Relaxed surfaces of TbCdSn (P63/mmc)

Miller indices refer to the conventional cell with roughly a = 4.7 Å, c = 16.2 Å. A slab's termination, or an adsorbate's site, needn't be the most stable one. Unless it was free, the lattice is the bulk crystal's, which may come from another functional.

A (11-20) slab (20 Cd, 20 Sn and 20 Tb atoms), relaxed in r2SCAN:
60
Lattice="8.1262 0 0 0 16.1241 0 0 0 24.7634" pbc="T T F"
Cd 6.701 1.607 7.302
Cd 6.701 6.455 7.302
Cd 1.425 9.669 7.302
Cd 1.425 14.518 7.302
Sn 1.492 1.725 7.519
Sn 1.492 6.337 7.519
Sn 6.635 9.787 7.519
Sn 6.635 14.399 7.519
Tb 4.078 4.031 7.814
Tb 4.049 12.093 7.814
Tb 4.063 0 8.015
Tb 4.063 8.062 8.015
Tb 7.938 4.031 9.468
Tb 0.188 12.093 9.468
Cd 2.586 2.519 10.044
Cd 2.586 5.543 10.044
Cd 5.54 10.581 10.044
Cd 5.54 13.605 10.044
Tb 0 0 10.076
Sn 5.44 1.896 10.074
Sn 5.44 6.166 10.074
Tb 0 8.062 10.076
Sn 2.686 9.958 10.074
Sn 2.686 14.228 10.074
Tb 4.063 0 12.382
Sn 1.404 1.61 12.382
Cd 6.949 2.608 12.382
Tb 4.15 4.031 12.382
Cd 6.949 5.454 12.382
Sn 1.404 6.452 12.382
Tb 4.063 8.062 12.382
Sn 6.722 9.672 12.382
Cd 1.177 10.67 12.382
Tb 3.976 12.093 12.382
Cd 1.177 13.516 12.382
Sn 6.722 14.514 12.382
Tb 0 0 14.687
Sn 5.44 1.896 14.69
Cd 2.586 2.519 14.719
Cd 2.586 5.543 14.719
Sn 5.44 6.166 14.69
Tb 0 8.062 14.687
Sn 2.686 9.958 14.69
Cd 5.54 10.581 14.719
Cd 5.54 13.605 14.719
Sn 2.686 14.228 14.69
Tb 7.938 4.031 15.296
Tb 0.188 12.093 15.296
Tb 4.063 0 16.748
Tb 4.063 8.062 16.748
Tb 4.078 4.031 16.949
Tb 4.049 12.093 16.949
Sn 1.492 1.725 17.245
Sn 1.492 6.337 17.245
Sn 6.635 9.787 17.245
Sn 6.635 14.399 17.245
Cd 6.701 1.607 17.462
Cd 6.701 6.455 17.462
Cd 1.425 9.669 17.462
Cd 1.425 14.518 17.462

A (10-14) slab (16 Cd, 16 Sn and 16 Tb atoms), relaxed in r2SCAN with the first 24 atoms held:
48
Lattice="4.6917 0 0 0 22.8939 0 0 0 25.6357" pbc="T T F"
Cd 0 0.057 10.552
Sn 2.346 5.934 10.706
Sn 0 12.062 11.114
Cd 2.346 17.939 11.269
Tb 2.346 2.794 11.387
Tb 0 8.517 11.387
Tb 2.346 14.241 11.387
Tb 0 19.964 11.387
Cd 2.346 10.543 11.506
Sn 0 16.419 11.66
Sn 2.346 22.547 12.068
Cd 0 5.53 12.222
Cd 2.346 20.067 13.413
Sn 0 3.05 13.568
Sn 2.346 9.177 13.976
Cd 0 15.054 14.13
Tb 2.346 5.633 14.249
Tb 0 11.356 14.249
Tb 2.346 17.08 14.249
Tb 0 22.803 14.249
Cd 0 7.658 14.367
Sn 2.346 13.535 14.522
Sn 0 19.663 14.929
Cd 2.346 2.646 15.084
Sn 0 9.107 7.858
Cd 2.346 3.891 7.952
Sn 2.346 14.863 7.972
Cd 0 20.873 8.322
Tb 0 5.902 8.535
Tb 2.346 11.38 8.545
Tb 2.346 0.095 8.6
Tb 0 17.036 8.611
Sn 2.346 19.275 8.667
Cd 0 13.754 8.889
Sn 0 2.436 8.961
Cd 2.346 8.405 9.308
Cd 0 17.191 16.328
Sn 2.346 0.267 16.675
Cd 2.346 11.843 16.746
Tb 0 2.608 17.035
Sn 0 6.322 16.969
Tb 2.346 8.561 17.024
Tb 0 14.217 17.091
Tb 2.346 19.695 17.101
Cd 2.346 4.724 17.314
Sn 0 10.734 17.663
Cd 0 21.705 17.684
Sn 2.346 16.49 17.778

A (10-13) slab (16 Cd, 16 Sn and 16 Tb atoms), relaxed in r2SCAN with the first 19 atoms held:
48
Lattice="4.6917 0 0 2.3458 20.2131 0 0 0 27.974" pbc="T T F"
Tb 2.346 15.313 11.741
Sn 4.692 17.508 11.703
Sn 4.692 13.117 11.78
Sn 2.346 6.993 12.244
Cd 2.346 11.669 12.382
Tb 4.692 9.647 12.552
Cd 4.692 1.154 12.923
Tb 2.346 3.981 13.362
Cd 4.692 6.808 13.802
Tb 2.346 18.528 14.172
Cd 4.692 16.506 14.342
Sn 2.346 0.969 14.48
Sn 2.346 15.058 14.945
Sn 2.346 10.667 15.021
Tb 4.692 12.862 14.983
Sn 4.692 4.543 15.485
Cd 4.692 9.218 15.624
Tb 2.346 7.197 15.793
Cd 4.692 18.916 16.164
Cd 2.346 1.372 7.703
Sn 2.346 5.754 7.765
Tb 4.692 3.555 8.033
Sn 2.346 19.982 8.298
Sn 2.346 15.559 8.378
Cd 2.346 8.597 8.506
Tb 4.692 17.727 8.618
Sn 4.692 9.953 9.272
Cd 4.692 14.436 9.275
Tb 2.346 12.008 9.423
Tb 4.692 6.789 9.925
Cd 2.346 4.6 10.307
Tb 2.346 0.947 10.765
Cd 2.346 19.029 11.031
Sn 4.692 3.295 11.159
Tb 4.692 1.499 16.612
Cd 2.346 4.177 16.924
Tb 4.692 16.009 17.414
Sn 2.346 18.656 17.654
Cd 2.346 13.968 17.896
Tb 2.346 10.433 18.104
Sn 4.692 12.482 18.148
Sn 4.692 8.201 18.376
Tb 4.692 4.566 18.908
Cd 2.346 6.674 18.88
Sn 2.346 2.259 19.018
Cd 2.346 16.364 19.585
Tb 4.692 19.236 19.591
Cd 4.692 0.963 20.217

A (10-12) slab (12 Cd, 12 Sn and 12 Tb atoms), relaxed in r2SCAN with the first 16 atoms held:
36
Lattice="4.6917 0 0 0 18.0561 0 0 0 26.6115" pbc="T T F"
Sn 2.346 2.608 11.318
Tb 2.346 8.971 11.492
Tb 0 17.999 11.492
Sn 0 6.305 11.665
Cd 2.346 16.04 12.021
Sn 0 14.723 12.874
Cd 2.346 6.402 13.231
Tb 0 3.542 13.306
Tb 2.346 12.57 13.306
Cd 2.346 0.682 13.381
Sn 0 10.417 13.737
Cd 2.346 9.1 14.59
Sn 0 0.78 14.947
Tb 0 7.142 15.12
Tb 2.346 16.17 15.12
Sn 2.346 4.476 15.293
Sn 0 4.485 7.601
Tb 2.346 2.324 7.899
Cd 0 0.077 8.374
Sn 2.346 16.62 9.104
Cd 0 8.091 9.326
Tb 2.346 5.443 9.687
Tb 0 14.46 9.773
Cd 0 2.806 9.877
Sn 2.346 12.378 10.138
Cd 0 10.871 10.494
Cd 0 14.27 16.117
Sn 2.346 12.762 16.474
Cd 0 4.278 16.735
Tb 0 10.681 16.838
Tb 2.346 1.641 16.925
Cd 0 17.05 17.286
Sn 2.346 8.52 17.507
Cd 0 7.008 18.238
Tb 2.346 4.761 18.713
Sn 0 2.599 19.01

A (11-28) slab (28 Cd, 28 Sn and 28 Tb atoms), relaxed in r2SCAN:
84
Lattice="8.1262 0 0 0 24.7422 0 0 0 25.3185" pbc="T T F"
Sn 2.705 10.356 7.944
Sn 5.421 22.727 7.944
Sn 5.295 4.138 8.032
Sn 2.831 16.509 8.032
Cd 2.452 4.603 8.056
Cd 5.674 16.974 8.056
Tb 4.061 7.265 8.307
Tb 4.065 19.636 8.307
Tb 4.226 1.06 8.384
Tb 3.9 13.431 8.384
Cd 5.404 10.7 8.639
Cd 2.722 23.071 8.639
Sn 1.348 2.174 9.221
Sn 6.797 8.343 9.233
Sn 6.778 14.545 9.221
Sn 1.33 20.714 9.233
Tb 7.909 5.45 9.412
Tb 0.217 17.821 9.412
Tb 0.175 11.64 9.541
Tb 7.951 24.011 9.541
Cd 6.773 2.548 9.833
Cd 1.354 14.919 9.833
Cd 1.366 8.786 9.919
Cd 6.76 21.157 9.919
Cd 2.582 0.284 10.982
Sn 2.608 6.456 10.95
Cd 5.544 12.655 10.982
Sn 5.518 18.827 10.95
Tb 3.908 3.53 11.071
Tb 4.218 15.901 11.071
Tb 4.035 9.775 11.267
Tb 4.091 22.146 11.267
Sn 5.411 0.586 11.418
Cd 5.406 7.019 11.419
Sn 2.715 12.957 11.418
Cd 2.72 19.39 11.419
Sn 6.716 4.622 12.279
Cd 1.255 10.686 12.3
Sn 1.41 16.993 12.279
Cd 6.871 23.057 12.3
Tb 0 1.695 12.659
Tb 0.012 7.881 12.659
Tb 0 14.066 12.659
Tb 8.114 20.252 12.659
Cd 1.255 5.076 13.018
Sn 6.716 11.139 13.04
Cd 6.871 17.447 13.018
Sn 1.41 23.511 13.04
Sn 2.715 2.804 13.901
Cd 5.406 8.743 13.899
Sn 5.411 15.176 13.901
Cd 2.72 21.114 13.899
Tb 4.035 5.986 14.051
Tb 4.091 18.358 14.051
Tb 3.908 12.232 14.248
Tb 4.218 24.603 14.248
Cd 5.544 3.107 14.336
Cd 2.582 15.478 14.336
Sn 2.608 9.306 14.368
Sn 5.518 21.677 14.368
Cd 1.366 6.976 15.399
Cd 6.76 19.347 15.399
Cd 1.354 0.842 15.486
Cd 6.773 13.214 15.486
Tb 0.175 4.122 15.777
Tb 7.951 16.493 15.777
Tb 7.909 10.312 15.906
Tb 0.217 22.683 15.906
Sn 6.778 1.217 16.097
Sn 6.797 7.419 16.085
Sn 1.348 13.588 16.097
Sn 1.33 19.79 16.085
Cd 5.404 5.062 16.679
Cd 2.722 17.433 16.679
Tb 3.9 2.331 16.935
Tb 4.226 14.702 16.935
Tb 4.061 8.496 17.012
Tb 4.065 20.868 17.012
Cd 2.452 11.159 17.263
Sn 5.295 11.624 17.286
Cd 5.674 23.53 17.263
Sn 2.831 23.995 17.286
Sn 2.705 5.406 17.374
Sn 5.421 17.777 17.374

A (11-21) slab (20 Cd, 20 Sn and 20 Tb atoms), relaxed in r2SCAN with the first 22 atoms held:
60
Lattice="8.1262 0 0 4.0631 16.2939 0 0 0 26.7695" pbc="T T F"
Cd 2.709 4.808 11.39
Sn 5.417 5.592 11.504
Tb 8.126 7.303 11.752
Sn 2.709 9.013 12.001
Cd 5.417 9.797 12.115
Tb 8.126 11.292 12.333
Cd 5.417 12.786 12.55
Sn 10.835 13.57 12.664
Tb 8.126 15.281 12.913
Sn 1.354 0.697 13.162
Cd 6.772 1.481 13.276
Tb 4.063 2.976 13.494
Cd 6.772 4.471 13.711
Sn 1.354 5.254 13.825
Tb 4.063 6.965 14.074
Sn 6.772 8.675 14.323
Cd 9.481 9.459 14.437
Tb 4.063 10.954 14.654
Cd 9.481 12.449 14.872
Sn 6.772 13.232 14.986
Tb 4.063 14.943 15.235
Sn 5.417 0.36 15.483
Cd 5.457 14.454 7.654
Sn 10.694 14.258 7.901
Tb 7.935 12.155 8.02
Cd 6.683 1.347 8.059
Sn 1.451 1.422 8.35
Tb 8.103 15.961 8.526
Cd 6.664 6.071 8.739
Tb 4.105 3.654 8.948
Sn 9.571 5.847 9.063
Cd 9.639 9.902 9.444
Sn 6.668 9.488 9.473
Tb 4 7.615 9.602
Tb 4.124 11.678 9.894
Cd 9.567 13.171 10.268
Sn 6.744 13.82 10.359
Tb 4.043 15.663 10.646
Sn 5.427 1.236 10.837
Tb 7.992 3.417 10.835
Cd 2.6 1.808 10.934
Cd 2.618 1.11 15.563
Cd 2.581 4.134 16.068
Tb 7.977 2.507 16.158
Sn 5.446 4.613 16.164
Tb 8.085 6.619 16.195
Sn 2.698 8.426 16.673
Cd 5.44 9.191 17.008
Tb 8.283 10.539 17.088
Tb 8.074 14.632 17.341
Cd 5.381 12.151 17.398
Sn 10.703 12.924 17.445
Sn 1.459 0.135 17.965
Tb 4.097 2.152 17.98
Cd 10.742 16.112 18.211
Tb 4.131 6.272 18.328
Cd 6.949 4.824 18.75
Sn 1.632 4.301 18.766
Cd 9.352 7.306 19.04
Sn 6.652 7.848 19.204
